Relaxed point defects in NaSiP (P63mc)

Each is one defect in a periodic cell, named by the atoms that it adds and removes. Nearby atoms may have rearranged, and its site needn't be the most stable one. Unless it was free, the lattice is the bulk crystal's, which may come from another functional.

P in place of one Na atom (Na17P19Si18, charge +1, atomic moments summing to 0.4 μB), relaxed in r2SCAN+rVV10:
54
Lattice="10.5848 0 0 5.2924 9.1667 0 0 0 11.323" pbc="T T T"
Na 8.851 5.017 0
P 11.154 1.628 0.903
Si 3.573 6.081 2.205
Si 7.021 0.053 2.292
Si 5.249 3.101 2.312
Si 6.984 6.128 2.341
Si 10.517 6.155 2.295
Si 8.87 9.114 2.365
Si 8.842 3.056 2.578
Si 10.665 0.28 2.725
Si 12.14 2.818 2.651
P 12.318 5.035 3.232
P 14.131 8.191 3.285
P 3.515 2.002 3.428
P 6.979 2.05 3.465
P 5.24 5.114 3.464
P 8.781 5.184 3.486
P 10.657 8.131 3.472
P 7.092 8.159 3.507
P 10.445 2.145 4.009
Na 5.287 1 5.709
Na 3.509 4.066 5.686
Na 7.048 4.082 5.718
Na 5.283 7.116 5.705
Na 12.345 7.141 5.7
Na 8.841 7.157 5.718
Na 1.801 0.998 5.82
Na 8.702 0.976 5.84
Na 10.554 4.217 5.848
Si 7.061 0 8.043
Si 7.051 6.116 8.04
Si 10.594 6.13 8.043
Si 5.286 9.151 8.043
Si 8.872 9.15 7.984
Si 5.283 3.067 8.052
Si 8.801 3.073 8.076
Si 12.345 3.082 8.056
Si 14.111 6.11 8.057
P 1.799 0.997 9.027
P 5.297 1.02 9.121
P 8.826 1.019 9.134
P 10.575 4.091 9.137
P 5.29 7.136 9.148
P 8.819 7.138 9.114
P 12.349 7.138 9.139
P 3.516 4.071 9.156
P 7.04 4.088 9.155
Na 3.486 1.944 11.274
Na 7.154 2.052 11.315
Na 5.299 5.091 11.263
Na 12.281 5.055 11.285
Na 7.107 8.204 11.271
Na 10.582 8.151 11.269
Na 14.13 8.237 11.293

P in place of one Na atom (Na17P19Si18, charge -1, atomic moments summing to 0.4 μB), loosely relaxed in r2SCAN+rVV10:
54
Lattice="10.5848 0 0 5.2924 9.1667 0 0 0 11.323" pbc="T T T"
Na 5.27 5.1 0.008
Na 10.601 8.183 0.016
Na 3.44 2.016 0.052
Na 7.279 2.093 0.067
Na 6.973 8.281 0.06
Na 14.208 8.295 0.057
P 10.029 2.982 0.807
Si 11.995 2.93 2.304
Si 5.281 3.03 2.312
Si 3.49 6.022 2.331
Si 7.048 6.036 2.421
Si 10.513 6.132 2.382
Si 8.823 9.087 2.397
Si 12.367 9.094 2.392
Si 5.303 9.029 2.503
Si 9.006 2.983 2.726
P 3.478 2.03 3.344
P 7.044 2.004 3.428
P 12.268 4.983 3.355
P 5.255 5.03 3.472
P 14.073 8.01 3.53
P 10.6 8.15 3.522
P 8.824 5.087 3.596
P 7.114 8.045 3.576
P 10.646 1.811 3.795
Na 3.503 4.036 5.625
Na 5.282 1.015 5.668
Na 7.034 4.059 5.718
Na 10.616 4.05 5.73
Na 5.299 7.108 5.715
Na 8.86 7.128 5.725
Na 12.324 7.104 5.672
Na 8.774 0.95 5.766
Na 1.855 0.951 5.769
Si 3.538 0.042 8.021
Si 7.058 0.008 8.014
Si 1.804 3.049 8.004
Si 8.827 3.046 8.033
Si 7.061 6.119 8.033
Si 10.611 6.157 7.955
Si 5.295 3.073 8.054
Si 3.537 6.107 8.051
Si 5.299 9.166 8.06
P 10.615 4.116 9.012
P 1.772 1.032 9.142
P 5.303 1.03 9.136
P 8.811 1.009 9.133
P 7.071 4.084 9.139
P 12.348 7.141 9.118
P 8.839 7.156 9.081
P 3.522 4.073 9.154
P 5.301 7.125 9.153
Na 12.143 5.029 11.32
Na 8.789 5.285 11.263

P in place of one Si atom (Na18P19Si17, charge -1), relaxed in r2SCAN+rVV10:
54
Lattice="10.5848 0 0 5.2924 9.1667 0 0 0 11.323" pbc="T T T"
Na 3.47 2.006 0.089
Na 7.016 2.005 0.111
Na 5.249 5.078 0.111
Na 8.833 5.098 0.067
Na 12.394 5.164 0.114
Na 10.669 8.151 0.114
Na 14.178 8.191 0.276
P 0.366 0.207 2.011
Si 12.317 3.106 2.333
Si 8.84 9.124 2.326
Si 5.261 3.046 2.412
Si 8.772 3.036 2.359
Si 7.021 6.08 2.362
Si 10.623 6.131 2.463
Si 14.066 6.191 2.586
Si 12.385 9.093 2.58
P 10.603 1.951 3.3
P 6.998 8.216 3.298
P 3.477 2.014 3.424
P 7.029 2.057 3.52
P 5.292 5.074 3.522
P 8.823 5.094 3.467
P 12.343 5.047 3.579
P 10.54 8.17 3.57
P 13.947 8.069 3.808
Na 1.742 1.004 5.634
Na 5.304 1.017 5.683
Na 8.803 0.99 5.671
Na 3.537 4.078 5.69
Na 7.043 4.072 5.708
Na 10.577 4.061 5.68
Na 5.247 7.14 5.667
Na 8.806 7.125 5.676
Na 12.267 7.086 5.778
Si 1.769 3.06 8.045
Si 8.837 9.163 8.039
Si 7.054 0.023 8.083
Si 5.28 3.045 8.073
Si 8.831 3.038 8.062
Si 3.549 6.094 8.082
Si 7.05 6.124 8.063
Si 10.592 6.111 8.057
Si 15.869 9.154 8.063
P 1.77 1.012 9.12
P 7.056 4.07 9.148
P 8.83 7.126 9.148
P 5.279 1.013 9.189
P 8.826 1.016 9.194
P 3.517 4.058 9.187
P 10.588 4.078 9.15
P 5.295 7.128 9.197
P 12.358 7.132 9.165
Na 10.663 2.133 11.296
Na 7.178 8.167 11.295

P in place of one Si atom (Na38P39Si37, charge +1), relaxed in r2SCAN+rVV10:
114
Lattice="-3.5283 -6.1111 11.323 -8.8206 -3.0556 -11.323 1.7641 -15.2778 0" pbc="T T T"
Si -7.084 -6.114 -8.953
P -7.052 -18.335 -8.88
Si -7.055 -12.226 -8.938
Si -8.812 -9.176 -8.924
P -7.055 -16.347 -7.859
P -7.096 -4.052 -7.857
P -8.802 -13.275 -7.834
P -5.315 -13.273 -7.834
P -7.049 -10.196 -7.826
P -8.82 -7.136 -7.823
Na -8.839 -17.309 -5.58
Na -5.276 -17.31 -5.579
Na -7.057 -14.246 -5.588
Na -3.513 -14.248 -5.608
Na -8.809 -11.199 -5.602
Na -5.28 -11.213 -5.611
Na -7.049 -8.163 -5.602
Na -8.823 -5.123 -5.576
Na -5.276 -5.1 -5.583
Si -8.823 -21.391 -3.253
Si -7.056 -18.333 -3.268
Si -8.813 -15.273 -3.265
Si -5.292 -15.278 -3.266
Si -1.759 -15.278 -3.257
Si -10.582 -12.215 -3.256
Si -7.05 -12.22 -3.26
Si -3.525 -12.222 -3.266
Si -8.818 -9.163 -3.256
Si -5.285 -9.168 -3.268
Si -1.76 -9.167 -3.269
Si -7.051 -6.109 -3.262
Si -3.523 -6.114 -3.264
Si -5.291 -3.06 -3.263
P -7.052 -20.368 -2.168
P -8.814 -17.31 -2.169
P -5.288 -17.316 -2.17
P -10.577 -14.258 -2.171
P -7.048 -14.259 -2.165
P -3.525 -14.259 -2.169
P -8.81 -11.201 -2.162
P -5.283 -11.203 -2.166
P -1.761 -11.201 -2.165
P -10.586 -8.15 -2.156
P -7.044 -8.147 -2.168
P -3.519 -8.15 -2.169
P -5.284 -5.094 -2.165
P -1.755 -5.098 -2.168
P -3.525 -2.041 -2.167
Na -10.584 -22.366 0.014
Na -5.289 -19.357 0.033
Na -8.818 -19.334 0.027
Na -10.579 -16.288 0.037
Na -7.048 -16.301 0.044
Na -3.54 -16.292 0.026
Na -0.034 -16.312 0.01
Na -8.811 -13.25 0.029
Na -5.3 -13.241 0.041
Na -1.787 -13.234 0.01
Na -10.556 -10.197 0.012
Na -7.04 -10.189 0.03
Na -3.53 -10.183 0.034
Na -0.013 -10.168 0.032
Na -8.789 -7.121 0.011
Na -5.277 -7.124 0.039
Na -1.755 -7.139 0.037
Na -3.527 -4.084 0.026
Na -0.002 -4.106 0.014
Si -8.798 -21.409 2.371
Si -7.062 -18.344 2.399
Si -3.519 -18.335 2.38
Si -8.821 -15.263 2.401
Si -5.274 -15.283 2.4
Si -1.75 -15.254 2.372
Si -7.057 -12.219 2.384
Si -3.535 -12.223 2.394
Si -0.017 -12.245 2.372
Si -5.301 -9.152 2.402
Si -1.766 -9.188 2.404
Si -8.824 -9.139 2.373
Si -7.046 -6.103 2.396
Si -3.503 -6.106 2.404
Si -1.734 -3.062 2.373
P -7.051 -22.406 3.499
P -5.285 -19.345 3.492
P -7.055 -16.299 3.495
P -3.486 -16.309 3.487
P 0.044 -16.276 3.467
P -8.837 -13.204 3.489
P -5.301 -13.244 3.492
P -1.767 -13.244 3.498
P -7.089 -10.188 3.489
P -3.545 -10.194 3.5
P -5.285 -7.113 3.501
P -1.75 -7.147 3.503
P -3.51 -4.046 3.49
Na -3.531 -20.363 5.718
Na -5.288 -17.308 5.713
Na -1.774 -17.33 5.741
Na -7.063 -14.258 5.705
Na -3.537 -14.27 5.707
Na -5.292 -11.214 5.713
Na -1.769 -11.186 5.717
Na -3.532 -8.156 5.718
Na -7.038 -8.146 5.718
Na -1.768 -5.109 5.72
Si -3.529 -18.337 8.071
Si -1.76 -15.28 8.061
Si -3.522 -12.224 8.052
Si -5.286 -9.169 8.066
Si -3.527 -6.111 8.061
P -3.517 -20.375 9.169
P -1.761 -17.312 9.164
P -3.52 -14.259 9.152
P -3.523 -8.14 9.167

One Na vacancy (Na37P38Si38, charge -1), relaxed in r2SCAN+rVV10:
113
Lattice="-3.5283 -6.1111 11.323 -8.8206 -3.0556 -11.323 1.7641 -15.2778 0" pbc="T T T"
Si -7.057 -18.334 -8.929
Si -7.057 -12.23 -8.903
Si -8.821 -9.162 -8.923
Si -7.057 -6.093 -8.915
P -7.06 -16.295 -7.846
P -8.822 -13.24 -7.796
P -5.295 -13.242 -7.799
P -7.059 -10.183 -7.823
P -8.826 -7.127 -7.827
P -7.059 -4.075 -7.797
Na -8.815 -17.308 -5.624
Na -5.305 -17.313 -5.621
Na -7.056 -14.265 -5.613
Na -3.523 -14.268 -5.615
Na -8.82 -11.201 -5.609
Na -5.294 -11.216 -5.604
Na -7.065 -8.153 -5.614
Na -8.829 -5.092 -5.613
Na -5.296 -5.086 -5.611
Si -8.827 -21.395 -3.269
Si -7.055 -18.33 -3.264
Si -8.817 -15.283 -3.256
Si -5.292 -15.274 -3.256
Si -1.756 -15.273 -3.286
Si -10.586 -12.225 -3.26
Si -7.063 -12.225 -3.253
Si -3.531 -12.222 -3.262
Si -8.829 -9.166 -3.288
Si -5.298 -9.167 -3.258
Si -1.766 -9.166 -3.265
Si -7.055 -6.114 -3.264
Si -3.529 -6.113 -3.256
Si -5.289 -3.054 -3.259
P -7.054 -20.37 -2.175
P -8.824 -17.325 -2.169
P -5.287 -17.313 -2.16
P -10.583 -14.264 -2.161
P -7.054 -14.26 -2.15
P -3.515 -14.259 -2.169
P -8.825 -11.194 -2.165
P -5.293 -11.205 -2.158
P -1.763 -11.201 -2.172
P -10.579 -8.151 -2.177
P -7.066 -8.151 -2.169
P -3.527 -8.15 -2.16
P -5.291 -5.092 -2.16
P -1.761 -5.095 -2.158
P -3.521 -2.027 -2.168
Na -8.886 -19.469 0.045
Na -5.314 -19.369 0.047
Na -7.063 -16.311 0.049
Na -3.506 -16.277 0.049
Na 0.071 -16.171 0.05
Na -1.634 -13.234 0.05
Na 0.067 -10.3 0.043
Na -8.955 -7.133 0.044
Na -5.309 -7.138 0.045
Na -1.748 -7.148 0.043
Na -3.522 -4.054 0.044
Na -10.584 -16.325 0.051
Na -5.275 -13.25 0.056
Na -8.833 -13.218 0.051
Na -7.072 -10.175 0.058
Na -3.513 -10.196 0.055
Na -10.653 -10.068 0.051
Na 0.005 -4.051 0.05
Si -8.819 -21.387 2.391
Si -7.073 -18.34 2.406
Si -3.534 -18.336 2.396
Si -8.822 -15.275 2.402
Si -5.295 -15.28 2.403
Si -1.759 -15.272 2.419
Si -7.056 -12.223 2.404
Si -3.518 -12.231 2.408
Si -0.004 -12.218 2.392
Si -8.827 -9.164 2.421
Si -5.288 -9.169 2.403
Si -1.748 -9.172 2.407
Si -7.07 -6.123 2.404
Si -3.529 -6.113 2.393
Si -1.768 -3.039 2.402
P -7.06 -22.411 3.522
P -5.298 -19.357 3.494
P -7.061 -16.299 3.501
P -3.534 -16.303 3.497
P -0.004 -16.298 3.522
P -8.824 -13.241 3.501
P -5.296 -13.245 3.501
P -1.768 -13.241 3.524
P -7.053 -10.189 3.503
P -3.526 -10.188 3.5
P -5.293 -7.132 3.496
P -1.768 -7.129 3.497
P -3.534 -4.079 3.492
Na -3.53 -20.366 5.715
Na -5.284 -17.315 5.71
Na -1.759 -17.322 5.708
Na -7.064 -14.259 5.707
Na -3.517 -14.267 5.703
Na -5.29 -11.211 5.709
Na -1.762 -11.193 5.716
Na -7.061 -8.143 5.709
Na -3.537 -8.145 5.715
Na -1.769 -5.093 5.709
Si -1.762 -15.287 8.03
Si -3.524 -18.335 8.057
Si -3.53 -12.228 8.063
Si -5.295 -9.171 8.062
Si -3.53 -6.106 8.057
P -3.528 -20.369 9.149
P -1.76 -17.311 9.144
P -3.518 -14.27 9.15
P -3.527 -8.149 9.153

Si in place of one P atom (Na38P37Si39, charge -1), relaxed in r2SCAN+rVV10:
114
Lattice="-3.5283 -6.1111 11.323 -8.8206 -3.0556 -11.323 1.7641 -15.2778 0" pbc="T T T"
Si -7.056 -18.38 -8.941
Si -7.053 -12.219 -8.919
Si -8.818 -9.162 -8.91
Si -7.037 -6.127 -8.925
Si -7.057 -16.296 -7.821
P -8.84 -13.214 -7.837
P -5.27 -13.219 -7.838
P -7.051 -10.184 -7.82
P -8.827 -7.121 -7.833
P -7.049 -4.106 -7.839
Na -8.801 -17.312 -5.625
Na -5.302 -17.305 -5.634
Na -7.052 -14.267 -5.625
Na -3.537 -14.271 -5.632
Na -8.814 -11.204 -5.614
Na -5.282 -11.219 -5.619
Na -7.065 -8.151 -5.614
Na -8.823 -5.075 -5.626
Na -5.299 -5.082 -5.623
Si -8.816 -21.389 -3.25
Si -7.05 -18.34 -3.254
Si -10.582 -12.226 -3.255
Si -7.053 -12.221 -3.253
Si -3.525 -12.224 -3.255
Si -8.822 -9.165 -3.252
Si -5.291 -9.168 -3.257
Si -1.759 -9.16 -3.263
Si -7.056 -6.111 -3.259
Si -3.528 -6.109 -3.261
Si -5.29 -3.05 -3.256
Si -8.826 -15.27 -3.249
Si -5.274 -15.269 -3.25
Si -1.759 -15.27 -3.249
P -7.047 -20.374 -2.151
P -8.813 -17.313 -2.157
P -5.284 -17.312 -2.155
P -7.048 -14.257 -2.156
P -8.816 -11.203 -2.157
P -5.286 -11.201 -2.156
P -1.76 -11.195 -2.165
P -7.05 -8.147 -2.158
P -3.523 -8.146 -2.164
P -5.288 -5.09 -2.162
P -1.761 -5.092 -2.161
P -3.522 -2.033 -2.158
P -10.584 -14.254 -2.142
P -3.513 -14.251 -2.141
P -10.581 -8.147 -2.149
Na -10.589 -22.402 0.131
Na -8.813 -19.355 0.067
Na -5.294 -19.36 0.062
Na -10.582 -16.3 0.069
Na -7.05 -16.301 0.055
Na -3.527 -16.28 0.066
Na 0.017 -16.297 0.064
Na -8.811 -13.244 0.058
Na -5.298 -13.235 0.063
Na -1.756 -13.222 0.069
Na -10.598 -10.203 0.064
Na -7.063 -10.18 0.065
Na -3.515 -10.188 0.064
Na -0.011 -10.188 0.069
Na -8.815 -7.112 0.07
Na -5.28 -7.133 0.058
Na -1.759 -7.12 0.059
Na -3.534 -4.064 0.051
Na -0.001 -4.066 0.063
Si -8.777 -21.362 2.383
Si -7.05 -18.306 2.399
Si -3.53 -18.33 2.408
Si -8.803 -15.283 2.414
Si -5.292 -15.258 2.416
Si -1.761 -15.274 2.402
Si -7.068 -12.229 2.415
Si -3.549 -12.231 2.4
Si -0.041 -12.193 2.385
Si -8.821 -9.166 2.402
Si -5.286 -9.169 2.41
Si -1.761 -9.129 2.403
Si -7.023 -6.13 2.4
Si -3.526 -6.108 2.414
Si -1.795 -3.07 2.399
P -7.027 -22.402 3.483
P -5.296 -19.36 3.489
P -7.038 -16.287 3.516
P -3.53 -16.291 3.501
P -0.01 -16.326 3.483
P -8.822 -13.26 3.515
P -5.309 -13.23 3.518
P -1.792 -13.234 3.485
P -7.058 -10.188 3.502
P -3.518 -10.188 3.493
P -5.27 -7.141 3.516
P -1.768 -7.107 3.518
P -3.549 -4.086 3.514
Na -3.535 -20.37 5.713
Na -5.283 -17.314 5.707
Na -1.753 -17.309 5.702
Na -7.062 -14.256 5.708
Na -3.509 -14.254 5.702
Na -5.285 -11.206 5.704
Na -1.735 -11.207 5.696
Na -3.526 -8.156 5.715
Na -7.062 -8.144 5.704
Na -1.765 -5.084 5.71
Si -3.522 -18.331 8.069
Si -1.758 -15.279 8.068
Si -3.521 -12.217 8.07
Si -5.293 -9.167 8.064
Si -3.524 -6.108 8.069
P -3.518 -20.365 9.171
P -1.757 -17.313 9.17
P -3.521 -14.256 9.164
P -3.524 -8.15 9.158
